Relaxed structures from a DFT study of Ta on Ru's site at the prismatic ⟨a⟩ edge dislocation in Ru (P63/mmc)

They can include metastable forms and reference structures, such as a clean host or a free molecule. Learned potentials proposed many of the starting structures, and made any amorphous part.

The defect in the dipole's cell (Ru647Ta), relaxed in PBEsol with the first 422 atoms held:
648
Lattice="36.5623 0 0 1.2785 27.9945 0 0 0 8.4954" pbc="T T T"
Ru 24.765 1.202 0.001
Ru 27.54 1.221 0.001
Ru 21.99 1.262 0.001
Ru 30.333 1.317 0.001
Ru 19.19 1.385 0.001
Ru 33.139 1.44 0.001
Ru 16.396 1.511 0.001
Ru 13.59 1.647 0.001
Ru 35.95 1.571 0.001
Ru 2.203 1.706 0.001
Ru 5.069 1.844 0.001
Ru 10.767 1.772 0.001
Ru 7.897 1.909 0.001
Ru 26.142 3.534 0.001
Ru 20.654 3.629 0.001
Ru 23.401 3.554 0.001
Ru 28.887 3.576 0.001
Ru 17.89 3.741 0.001
Ru 31.65 3.666 0.001
Ru 34.426 3.784 0.001
Ru 0.657 3.914 0.001
Ru 15.121 3.865 0.001
Ru 12.313 3.998 0.001
Ru 3.474 4.056 0.001
Ru 9.509 4.143 0.001
Ru 6.395 4.243 0.001
Ru 22.066 5.915 0.001
Ru 24.777 5.869 0.001
Ru 27.488 5.876 0.001
Ru 30.207 5.932 0.001
Ru 19.352 6 0.001
Ru 32.933 6.026 0.001
Ru 16.627 6.112 0.001
Ru 35.669 6.143 0.001
Ru 13.882 6.231 0.001
Ru 1.887 6.271 0.001
Ru 4.671 6.44 0
Ru 8.126 6.424 0.002
Ru 11.076 6.373 0.001
Ru 20.774 8.295 0.001
Ru 18.115 8.397 0.001
Ru 34.137 8.417 0.001
Ru 15.479 8.521 0.001
Ru 36.764 8.554 0.001
Ru 2.775 8.739 0.001
Ru 12.884 8.674 0.001
Ru 5.314 8.927 0
Ru 10.343 8.872 0.001
Ru 7.816 8.973 0
Ru 16.89 10.828 0.001
Ru 1.378 11.002 0.001
Ru 14.286 10.968 0.001
Ru 11.699 11.111 0
Ru 3.963 11.15 0
Ru 9.12 11.232 0
Ru 6.54 11.268 0
Ru 15.657 13.281 0.001
Ru 2.6 13.446 0.001
Ru 13.059 13.422 0.001
Ru 10.453 13.534 0
Ru 5.211 13.555 0
Ru 7.834 13.588 0
Ru 14.404 15.726 0.001
Ru 3.868 15.844 0.001
Ru 11.784 15.834 0.001
Ru 6.508 15.903 0
Ru 9.151 15.898 0
Ru 15.769 18.034 0.001
Ru 2.503 18.141 0.001
Ru 13.133 18.141 0.001
Ru 5.159 18.216 0.001
Ru 7.822 18.243 0
Ru 10.483 18.217 0.001
Ru 17.189 20.329 0.001
Ru 1.092 20.422 0.001
Ru 14.523 20.439 0.001
Ru 3.776 20.514 0.001
Ru 11.845 20.524 0.001
Ru 6.469 20.566 0.001
Ru 9.158 20.57 0.001
Ru 15.982 22.708 0.001
Ru 2.343 22.786 0.001
Ru 13.249 22.813 0.001
Ru 5.077 22.868 0.001
Ru 7.804 22.904 0.001
Ru 10.526 22.884 0.001
Ru 20.261 24.809 0.001
Ru 17.467 24.945 0.001
Ru 34.643 24.894 0.001
Ru 37.432 25.022 0.001
Ru 3.651 25.136 0.001
Ru 14.694 25.067 0.001
Ru 6.417 25.216 0.001
Ru 9.171 25.229 0.001
Ru 11.925 25.176 0.001
Ru 21.782 27.03 0.001
Ru 30.282 26.962 0.001
Ru 33.114 27.098 0.001
Ru 18.981 27.157 0.001
Ru 35.924 27.229 0.001
Ru 16.175 27.292 0.001
Ru 2.173 27.36 0.001
Ru 13.38 27.418 0.001
Ru 4.981 27.483 0.001
Ru 10.567 27.534 0.001
Ru 7.786 27.562 0.001
Ru 26.152 0.435 2.125
Ru 23.372 0.461 2.125
Ru 28.958 0.516 2.125
Ru 20.559 0.578 2.125
Ru 31.766 0.639 2.125
Ru 17.763 0.703 2.125
Ru 14.957 0.839 2.125
Ru 34.579 0.771 2.125
Ru 0.827 0.902 2.125
Ru 3.659 1.037 2.125
Ru 12.157 0.965 2.125
Ru 6.496 1.134 2.125
Ru 9.307 1.102 2.125
Ru 22.014 2.82 2.125
Ru 24.768 2.768 2.125
Ru 27.522 2.782 2.125
Ru 19.245 2.928 2.125
Ru 30.288 2.863 2.125
Ru 16.472 3.05 2.125
Ru 33.07 2.978 2.125
Ru 35.86 3.106 2.125
Ru 2.108 3.243 2.125
Ru 13.678 3.187 2.125
Ru 10.872 3.315 2.124
Ru 4.968 3.399 2.125
Ru 7.934 3.515 2.124
Ru 23.413 5.112 2.125
Ru 26.134 5.093 2.125
Ru 28.861 5.13 2.125
Ru 20.689 5.183 2.125
Ru 31.595 5.213 2.125
Ru 17.957 5.288 2.125
Ru 34.339 5.323 2.125
Ru 0.541 5.446 2.125
Ru 15.217 5.404 2.125
Ru 12.43 5.527 2.125
Ru 3.346 5.568 2.125
Ru 6.318 5.638 2.125
Ru 9.603 5.611 2.124
Ru 22.092 7.472 2.125
Ru 19.414 7.556 2.125
Ru 16.748 7.666 2.125
Ru 35.508 7.695 2.125
Ru 1.57 7.84 2.125
Ru 14.112 7.795 2.125
Ru 4.108 8.04 2.125
Ru 6.596 8.019 2.122
Ru 11.534 7.96 2.124
Ru 9.025 8.075 2.125
Ru 18.169 9.961 2.125
Ru 15.552 10.085 2.125
Ru 36.681 10.11 2.125
Ru 12.957 10.219 2.124
Ru 2.706 10.267 2.124
Ru 5.28 10.43 2.124
Ru 10.38 10.374 2.124
Ru 7.823 10.495 2.124
Ru 16.926 12.399 2.125
Ru 14.328 12.541 2.125
Ru 1.331 12.571 2.125
Ru 3.927 12.704 2.124
Ru 11.735 12.678 2.124
Ru 6.529 12.803 2.124
Ru 9.135 12.777 2.124
Ru 15.679 14.852 2.125
Ru 2.579 14.997 2.124
Ru 13.073 14.981 2.124
Ru 5.198 15.096 2.124
Ru 7.83 15.126 2.124
Ru 10.457 15.081 2.124
Ru 14.427 17.294 2.125
Ru 3.847 17.399 2.124
Ru 11.796 17.395 2.124
Ru 6.497 17.454 2.124
Ru 9.149 17.451 2.124
Ru 15.822 19.598 2.125
Ru 2.46 19.695 2.125
Ru 13.163 19.7 2.124
Ru 5.136 19.769 2.124
Ru 7.815 19.795 2.124
Ru 10.493 19.772 2.124
Ru 17.312 21.883 2.125
Ru 1.005 21.973 2.125
Ru 14.585 21.995 2.125
Ru 3.73 22.066 2.125
Ru 6.45 22.121 2.124
Ru 9.16 22.127 2.124
Ru 11.872 22.081 2.124
Ru 18.818 24.131 2.125
Ru 36.076 24.216 2.125
Ru 2.289 24.333 2.125
Ru 16.049 24.255 2.125
Ru 5.052 24.422 2.124
Ru 10.537 24.442 2.125
Ru 13.284 24.367 2.125
Ru 7.796 24.463 2.124
Ru 20.35 26.348 2.125
Ru 34.553 26.429 2.125
Ru 17.544 26.485 2.125
Ru 14.748 26.611 2.125
Ru 37.363 26.559 2.125
Ru 3.606 26.682 2.125
Ru 11.949 26.733 2.125
Ru 6.4 26.777 2.125
Ru 9.174 26.795 2.124
Ru 24.765 1.202 4.249
Ru 27.54 1.221 4.249
Ru 21.99 1.262 4.249
Ru 30.333 1.317 4.249
Ru 19.19 1.385 4.249
Ru 33.139 1.44 4.249
Ru 16.396 1.511 4.249
Ru 13.59 1.647 4.249
Ru 35.95 1.571 4.249
Ru 2.203 1.706 4.249
Ru 5.069 1.844 4.248
Ru 10.767 1.772 4.249
Ru 7.897 1.909 4.248
Ru 26.142 3.534 4.249
Ru 20.654 3.629 4.249
Ru 23.401 3.554 4.249
Ru 28.887 3.576 4.249
Ru 17.89 3.741 4.249
Ru 31.65 3.666 4.249
Ru 34.426 3.784 4.249
Ru 0.657 3.914 4.249
Ru 15.121 3.864 4.249
Ru 12.313 3.998 4.249
Ru 3.474 4.056 4.248
Ru 9.509 4.143 4.249
Ru 6.395 4.243 4.249
Ru 22.066 5.915 4.249
Ru 24.777 5.869 4.249
Ru 27.488 5.876 4.249
Ru 30.207 5.932 4.249
Ru 19.352 6 4.249
Ru 32.933 6.026 4.249
Ru 16.627 6.112 4.249
Ru 35.669 6.143 4.249
Ru 13.882 6.231 4.248
Ru 1.887 6.271 4.248
Ru 4.671 6.439 4.248
Ru 8.126 6.424 4.25
Ru 11.076 6.373 4.249
Ru 20.774 8.295 4.249
Ru 18.115 8.397 4.249
Ru 34.137 8.417 4.249
Ru 15.479 8.521 4.249
Ru 36.764 8.554 4.249
Ru 2.775 8.739 4.248
Ru 12.884 8.674 4.248
Ru 5.314 8.927 4.248
Ru 10.343 8.872 4.249
Ru 7.816 8.973 4.247
Ru 16.89 10.828 4.249
Ru 1.378 11.002 4.248
Ru 14.286 10.968 4.249
Ru 11.699 11.111 4.248
Ru 3.963 11.15 4.248
Ru 9.12 11.232 4.248
Ru 6.54 11.268 4.248
Ru 15.657 13.281 4.249
Ru 2.6 13.446 4.248
Ru 13.059 13.422 4.248
Ru 10.453 13.534 4.248
Ru 5.211 13.555 4.248
Ru 7.834 13.588 4.248
Ru 14.404 15.726 4.248
Ru 3.868 15.844 4.248
Ru 11.784 15.834 4.248
Ru 6.508 15.903 4.248
Ru 9.151 15.898 4.248
Ru 15.769 18.034 4.249
Ru 2.503 18.141 4.248
Ru 13.133 18.141 4.248
Ru 5.159 18.216 4.248
Ru 7.822 18.243 4.248
Ru 10.483 18.217 4.248
Ru 17.189 20.329 4.249
Ru 1.092 20.422 4.249
Ru 14.523 20.439 4.248
Ru 3.776 20.514 4.248
Ru 11.845 20.524 4.248
Ru 6.469 20.566 4.248
Ru 9.158 20.57 4.248
Ru 15.982 22.708 4.249
Ru 2.343 22.786 4.249
Ru 13.249 22.813 4.248
Ru 5.077 22.868 4.248
Ru 7.804 22.904 4.248
Ru 10.526 22.884 4.248
Ru 20.261 24.809 4.249
Ru 17.467 24.945 4.249
Ru 34.643 24.894 4.249
Ru 37.432 25.022 4.249
Ru 3.651 25.136 4.249
Ru 14.694 25.067 4.249
Ru 6.417 25.216 4.248
Ru 9.171 25.229 4.248
Ru 11.925 25.176 4.248
Ru 21.782 27.03 4.249
Ru 30.282 26.962 4.249
Ru 33.114 27.098 4.249
Ru 18.981 27.157 4.249
Ru 35.924 27.229 4.249
Ru 16.175 27.292 4.249
Ru 2.173 27.36 4.249
Ru 13.38 27.418 4.249
Ru 4.981 27.483 4.249
Ru 10.567 27.534 4.248
Ru 7.786 27.562 4.248
Ru 26.152 0.435 6.373
Ru 23.372 0.461 6.373
Ru 28.958 0.516 6.373
Ru 20.559 0.578 6.373
Ru 31.766 0.639 6.373
Ru 17.763 0.703 6.373
Ru 14.957 0.839 6.372
Ru 34.579 0.771 6.373
Ru 0.827 0.902 6.372
Ru 3.659 1.037 6.372
Ru 12.157 0.965 6.373
Ru 6.496 1.134 6.372
Ru 9.307 1.102 6.372
Ru 22.014 2.82 6.373
Ru 24.768 2.768 6.373
Ru 27.522 2.782 6.373
Ru 19.245 2.928 6.373
Ru 30.288 2.863 6.373
Ru 16.472 3.05 6.373
Ru 33.07 2.978 6.373
Ru 35.86 3.106 6.372
Ru 2.108 3.243 6.372
Ru 13.678 3.187 6.373
Ru 10.872 3.315 6.372
Ru 4.968 3.399 6.372
Ru 7.934 3.515 6.372
Ru 23.413 5.112 6.373
Ru 26.134 5.093 6.373
Ru 28.861 5.13 6.373
Ru 20.689 5.183 6.373
Ru 31.595 5.213 6.373
Ru 17.957 5.288 6.373
Ru 34.339 5.323 6.372
Ru 0.541 5.446 6.372
Ru 15.217 5.404 6.373
Ru 12.43 5.527 6.373
Ru 3.346 5.568 6.373
Ru 6.318 5.638 6.373
Ru 9.602 5.611 6.372
Ru 22.092 7.472 6.373
Ru 19.414 7.556 6.373
Ru 16.748 7.666 6.373
Ru 35.508 7.695 6.373
Ru 1.57 7.84 6.373
Ru 14.112 7.795 6.372
Ru 4.108 8.04 6.372
Ru 6.596 8.019 6.37
Ru 11.534 7.96 6.372
Ru 9.025 8.075 6.372
Ru 18.169 9.961 6.373
Ru 15.552 10.085 6.372
Ru 36.681 10.11 6.372
Ru 12.957 10.219 6.372
Ru 2.706 10.267 6.372
Ru 5.28 10.43 6.371
Ru 10.38 10.374 6.372
Ru 7.823 10.495 6.371
Ru 16.926 12.399 6.372
Ru 14.328 12.541 6.372
Ru 1.331 12.571 6.372
Ru 3.927 12.704 6.372
Ru 11.735 12.678 6.372
Ru 6.529 12.803 6.371
Ru 9.135 12.777 6.371
Ru 15.679 14.852 6.372
Ru 2.579 14.997 6.372
Ru 13.073 14.981 6.372
Ru 5.198 15.096 6.371
Ru 7.83 15.126 6.372
Ru 10.457 15.081 6.371
Ru 14.427 17.294 6.372
Ru 3.847 17.399 6.372
Ru 11.796 17.395 6.372
Ru 6.497 17.454 6.372
Ru 9.149 17.451 6.372
Ru 15.822 19.598 6.372
Ru 2.46 19.695 6.372
Ru 13.163 19.7 6.372
Ru 5.136 19.769 6.372
Ru 7.815 19.795 6.372
Ru 10.493 19.772 6.372
Ru 17.312 21.883 6.372
Ru 1.005 21.973 6.372
Ru 14.585 21.995 6.372
Ru 3.73 22.066 6.372
Ru 6.45 22.121 6.372
Ru 9.16 22.127 6.372
Ru 11.872 22.081 6.372
Ru 18.818 24.131 6.372
Ru 36.076 24.216 6.373
Ru 2.289 24.333 6.372
Ru 16.049 24.255 6.372
Ru 5.052 24.422 6.372
Ru 10.537 24.442 6.372
Ru 13.284 24.367 6.372
Ru 7.796 24.463 6.372
Ru 20.35 26.348 6.372
Ru 34.553 26.429 6.373
Ru 17.544 26.485 6.372
Ru 14.748 26.611 6.372
Ru 37.363 26.559 6.372
Ru 3.606 26.682 6.372
Ru 11.949 26.733 6.372
Ru 6.4 26.777 6.372
Ru 9.174 26.795 6.372
Ru 23.444 8.223 0.002
Ru 26.123 8.199 0.001
Ru 28.802 8.226 0.001
Ru 31.478 8.304 0.002
Ru 24.786 10.538 0
Ru 27.44 10.542 0.001
Ru 22.142 10.599 0
Ru 30.091 10.593 0.001
Ru 19.509 10.7 0.001
Ru 32.725 10.705 0
Ru 35.343 10.842 0.001
Ru 23.477 12.912 0.002
Ru 28.74 12.896 -0.001
Ru 20.862 13.013 0.002
Ru 31.357 13.002 0.002
Ru 18.256 13.142 0.001
Ru 33.964 13.141 0.001
Ru 36.562 13.297 0.001
Ru 24.803 15.221 0.002
Ru 22.197 15.315 0.001
Ru 30.004 15.301 0.002
Ru 32.606 15.43 0.001
Ru 19.606 15.451 0
Ru 17.009 15.595 0.001
Ru 35.2 15.591 0
Ru 1.246 15.732 0.001
Ru 23.544 17.62 0.001
Ru 31.236 17.738 0.001
Ru 20.97 17.775 0
Ru 18.382 17.909 0.002
Ru 33.822 17.892 0
Ru 36.43 18.024 0.001
Ru 24.897 19.942 0.004
Ru 22.391 20.029 0
Ru 29.829 19.972 0.004
Ru 19.82 20.2 0
Ru 32.368 20.162 0.001
Ru 34.994 20.305 0
Ru 24.343 22.399 0.001
Ru 27.652 22.353 0.002
Ru 30.602 22.44 0
Ru 21.511 22.468 0
Ru 18.722 22.592 0.001
Ru 33.403 22.555 0.001
Ru 36.164 22.677 0.001
Ru 26.022 24.477 0.002
Ru 28.976 24.607 0
Ru 23.063 24.682 0.001
Ru 31.837 24.759 0.002
Ru 24.634 26.891 0.001
Ru 27.444 26.864 0.001
Ru 24.78 7.426 2.125
Ru 27.47 7.429 2.125
Ru 30.161 7.484 2.125
Ru 32.848 7.574 2.125
Ru 26.114 9.748 2.125
Ru 23.454 9.78 2.125
Ru 28.78 9.775 2.125
Ru 20.803 9.853 2.125
Ru 31.433 9.86 2.125
Ru 34.069 9.973 2.125
Ru 24.784 12.087 2.125
Ru 27.43 12.092 2.125
Ru 30.07 12.144 2.125
Ru 22.149 12.158 2.125
Ru 19.532 12.268 2.125
Ru 32.693 12.266 2.125
Ru 35.299 12.409 2.125
Ru 26.081 14.385 2.125
Ru 28.744 14.421 2.126
Ru 23.479 14.459 2.125
Ru 20.871 14.568 2.125
Ru 31.337 14.556 2.125
Ru 18.277 14.712 2.125
Ru 33.939 14.702 2.125
Ru 36.535 14.86 2.125
Ta 27.394 16.714 2.125
Ru 24.788 16.753 2.125
Ru 22.225 16.883 2.125
Ru 29.996 16.851 2.125
Ru 19.648 17.025 2.125
Ru 32.566 17.002 2.125
Ru 17.042 17.166 2.125
Ru 35.154 17.157 2.125
Ru 1.214 17.294 2.125
Ru 23.578 19.114 2.125
Ru 26.107 19.064 2.125
Ru 28.612 19.111 2.125
Ru 21.043 19.319 2.125
Ru 31.166 19.261 2.125
Ru 33.738 19.449 2.125
Ru 18.455 19.473 2.125
Ru 36.363 19.582 2.125
Ru 22.87 21.619 2.125
Ru 25.85 21.611 2.123
Ru 29.286 21.577 2.125
Ru 32.059 21.734 2.125
Ru 20.057 21.765 2.125
Ru 34.836 21.857 2.125
Ru 27.57 23.758 2.124
Ru 24.427 23.857 2.124
Ru 21.628 23.994 2.125
Ru 30.466 23.951 2.125
Ru 33.287 24.086 2.125
Ru 26.046 26.086 2.125
Ru 23.172 26.224 2.125
Ru 28.872 26.159 2.125
Ru 31.741 26.297 2.125
Ru 23.444 8.223 4.249
Ru 26.123 8.199 4.25
Ru 28.802 8.226 4.25
Ru 31.478 8.304 4.248
Ru 24.786 10.538 4.25
Ru 27.44 10.542 4.249
Ru 22.141 10.599 4.25
Ru 30.091 10.594 4.25
Ru 19.509 10.7 4.249
Ru 32.725 10.705 4.25
Ru 35.343 10.842 4.249
Ru 23.477 12.912 4.249
Ru 20.862 13.013 4.249
Ru 31.357 13.002 4.248
Ru 18.256 13.142 4.249
Ru 33.964 13.141 4.249
Ru 36.562 13.297 4.249
Ru 24.803 15.221 4.248
Ru 22.197 15.315 4.249
Ru 30.004 15.301 4.247
Ru 32.606 15.43 4.249
Ru 19.606 15.451 4.25
Ru 17.009 15.595 4.248
Ru 35.2 15.591 4.25
Ru 1.246 15.732 4.248
Ru 23.545 17.62 4.249
Ru 31.236 17.738 4.25
Ru 18.382 17.909 4.248
Ru 33.822 17.892 4.25
Ru 36.43 18.024 4.248
Ru 24.897 19.942 4.246
Ru 22.391 20.029 4.25
Ru 29.829 19.971 4.245
Ru 19.82 20.2 4.25
Ru 32.368 20.162 4.248
Ru 34.994 20.305 4.249
Ru 24.344 22.398 4.25
Ru 27.651 22.353 4.247
Ru 30.603 22.44 4.249
Ru 21.511 22.468 4.249
Ru 18.722 22.592 4.249
Ru 33.403 22.555 4.249
Ru 36.164 22.677 4.249
Ru 26.022 24.477 4.249
Ru 28.976 24.607 4.25
Ru 23.063 24.681 4.25
Ru 31.837 24.759 4.248
Ru 24.634 26.891 4.249
Ru 27.444 26.865 4.249
Ru 26.104 12.863 4.251
Ru 28.74 12.896 4.252
Ru 27.404 15.178 4.28
Ru 26.096 17.519 4.274
Ru 28.664 17.591 4.275
Ru 20.97 17.775 4.25
Ru 27.33 19.971 4.255
Ru 24.779 7.425 6.373
Ru 27.47 7.43 6.373
Ru 30.162 7.483 6.373
Ru 32.847 7.575 6.372
Ru 23.453 9.777 6.373
Ru 26.115 9.753 6.373
Ru 28.779 9.78 6.373
Ru 20.802 9.853 6.373
Ru 31.434 9.857 6.373
Ru 34.07 9.974 6.373
Ru 24.782 12.093 6.373
Ru 27.429 12.092 6.373
Ru 22.15 12.16 6.373
Ru 30.071 12.151 6.373
Ru 19.532 12.267 6.373
Ru 32.691 12.268 6.373
Ru 35.299 12.409 6.372
Ru 26.085 14.404 6.373
Ru 28.74 14.442 6.373
Ru 23.479 14.458 6.372
Ru 20.874 14.57 6.373
Ru 31.337 14.553 6.373
Ru 18.277 14.712 6.373
Ru 33.937 14.703 6.373
Ru 36.535 14.859 6.373
Ru 27.391 16.741 6.373
Ru 24.802 16.751 6.373
Ru 29.98 16.843 6.373
Ru 22.229 16.881 6.373
Ru 19.645 17.025 6.373
Ru 32.563 16.998 6.373
Ru 17.044 17.166 6.373
Ru 35.157 17.157 6.373
Ru 1.213 17.294 6.372
Ru 26.109 19.044 6.372
Ru 23.586 19.119 6.372
Ru 28.62 19.095 6.373
Ru 21.046 19.317 6.373
Ru 31.161 19.263 6.372
Ru 33.735 19.447 6.373
Ru 18.454 19.472 6.373
Ru 36.363 19.582 6.373
Ru 22.868 21.619 6.372
Ru 25.832 21.593 6.374
Ru 29.28 21.568 6.373
Ru 32.056 21.731 6.373
Ru 20.057 21.765 6.373
Ru 34.835 21.857 6.373
Ru 27.565 23.755 6.372
Ru 24.43 23.856 6.372
Ru 21.626 23.995 6.372
Ru 30.47 23.951 6.373
Ru 33.286 24.087 6.373
Ru 26.046 26.085 6.373
Ru 23.172 26.224 6.372
Ru 28.872 26.158 6.373
Ru 31.74 26.295 6.373
Ru 26.104 12.863 8.494
Ru 27.404 15.178 8.466
Ru 26.096 17.519 8.473
Ru 28.664 17.591 8.469
Ru 27.33 19.971 8.492
